Relaxed crystal structures

RbCaAs (P4/nmm), relaxed in LDA:
{"group": "P4/nmm", "origin": 2, "cell": {"a": 5.018, "c": 7.696}, "sites": [["Rb", "2c", 0.25, 0.25, 0.628], ["Ca", "2a", 0.75, 0.25, 0], ["As", "2c", 0.25, 0.25, 0.1882]]}

NaCaAs (P4/nmm), relaxed in r2SCAN+rVV10:
{"group": "P4/nmm", "origin": 2, "cell": {"a": 4.321, "c": 7.795}, "sites": [["Ca", "2c", 0.25, 0.25, 0.643], ["Na", "2a", 0.75, 0.25, 0], ["As", "2c", 0.25, 0.25, 0.2643]]}

NaCaP (P4/nmm), relaxed in r2SCAN+rVV10:
{"group": "P4/nmm", "origin": 2, "cell": {"a": 4.226, "c": 7.618}, "sites": [["Ca", "2c", 0.25, 0.25, 0.6426], ["Na", "2a", 0.75, 0.25, 0], ["P", "2c", 0.25, 0.25, 0.2645]]}
